Relaxed crystal structures

AgAlBr4 (P-42c), relaxed in r2SCAN+rVV10:
{"group": "P-42c", "cell": {"a": 5.871, "c": 11.074}, "sites": [["Ag", "2e", 0, 0, 0], ["Al", "2b", 0.5, 0, 0.25], ["Br", "8n", 0.248, 0.2843, 0.6342]]}

CuAuBr4 (P-1), relaxed in r2SCAN+rVV10:
{"group": "P-1", "cell": {"a": 5.187, "b": 5.442, "c": 11.907, "alpha": 81.21, "beta": 89.56, "gamma": 90.25}, "sites": [["Cu", "2i", 0.0901, 0.5344, 0.7532], ["Au", "1a", 0, 0, 0], ["Au", "1h", 0.5, 0.5, 0.5], ["Br", "2i", 0.1835, 0.2981, 0.1185], ["Br", "2i", 0.1762, 0.6955, 0.3614], ["Br", "2i", 0.3121, 0.1737, 0.8498], ["Br", "2i", 0.369, 0.795, 0.6288]]}

HfZrBr4 (Pm), relaxed in r2SCAN+rVV10:
{"group": "Pm", "cell": {"a": 6.071, "b": 3.503, "c": 7.191, "beta": 106.35}, "sites": [["Zr", "1a", 0, 0, 0], ["Hf", "1b", 0.5046, 0.5, 0], ["Br", "1a", 0.4261, 0, 0.2637], ["Br", "1a", 0.2503, 0, 0.7361], ["Br", "1b", 0.9218, 0.5, 0.2671], ["Br", "1b", 0.7436, 0.5, 0.7332]]}

HfZrBr4 (P21/m), relaxed in r2SCAN+rVV10:
{"group": "P2_1/m", "cell": {"a": 6.4, "b": 3.441, "c": 14.024, "beta": 96.29}, "sites": [["Zr", "2e", 0.1969, 0.25, 0.0036], ["Hf", "2e", 0.3098, 0.75, 0.5033], ["Br", "2e", 0.6022, 0.25, 0.1128], ["Br", "2e", 0.1124, 0.75, 0.1475], ["Br", "2e", 0.5464, 0.75, 0.3519], ["Br", "2e", 0.048, 0.25, 0.3903]]}

HfZrBr4 (Pmn21), relaxed in r2SCAN+rVV10:
{"group": "Pmn2_1", "cell": {"a": 3.442, "b": 6.406, "c": 13.913}, "sites": [["Zr", "2a", 0, 0.0077, 0.0035], ["Hf", "2a", 0, 0.3793, 0.4966], ["Br", "2a", 0, 0.3916, 0.1113], ["Br", "2a", 0, 0.7287, 0.8523], ["Br", "2a", 0, 0.7573, 0.3886], ["Br", "2a", 0, 0.113, 0.6481]]}

AgCuBr4 (P-1), relaxed in r2SCAN+rVV10:
{"group": "P-1", "cell": {"a": 4.075, "b": 6.117, "c": 12.583, "alpha": 91.6, "beta": 93.33, "gamma": 81.62}, "sites": [["Ag", "2i", -0.0506, 0.488, 0.7603], ["Cu", "1d", 0.5, 0, 0], ["Cu", "1h", 0.5, 0.5, 0.5], ["Br", "2i", 0.0362, 0.2354, 0.0789], ["Br", "2i", 0.0614, 0.7523, 0.416], ["Br", "2i", 0.4503, 0.2247, 0.8406], ["Br", "2i", 0.4702, 0.737, 0.6557]]}

AgCuBr4 (P42/m), relaxed in r2SCAN+rVV10:
{"group": "P4_2/m", "cell": {"a": 5.725, "c": 11.47}, "sites": [["Ag", "2e", 0, 0, 0.25], ["Cu", "2c", 0, 0.5, 0], ["Br", "8k", 0.2389, 0.3267, 0.1413]]}

HfZrBr4 (P-6m2), relaxed in r2SCAN+rVV10:
{"group": "P-6m2", "cell": {"a": 3.502, "c": 13.81}, "sites": [["Hf", "1a", 0, 0, 0], ["Zr", "1d", "1/3", "2/3", 0.5], ["Br", "2h", "1/3", "2/3", 0.1319], ["Br", "2i", "2/3", "1/3", 0.3666]]}
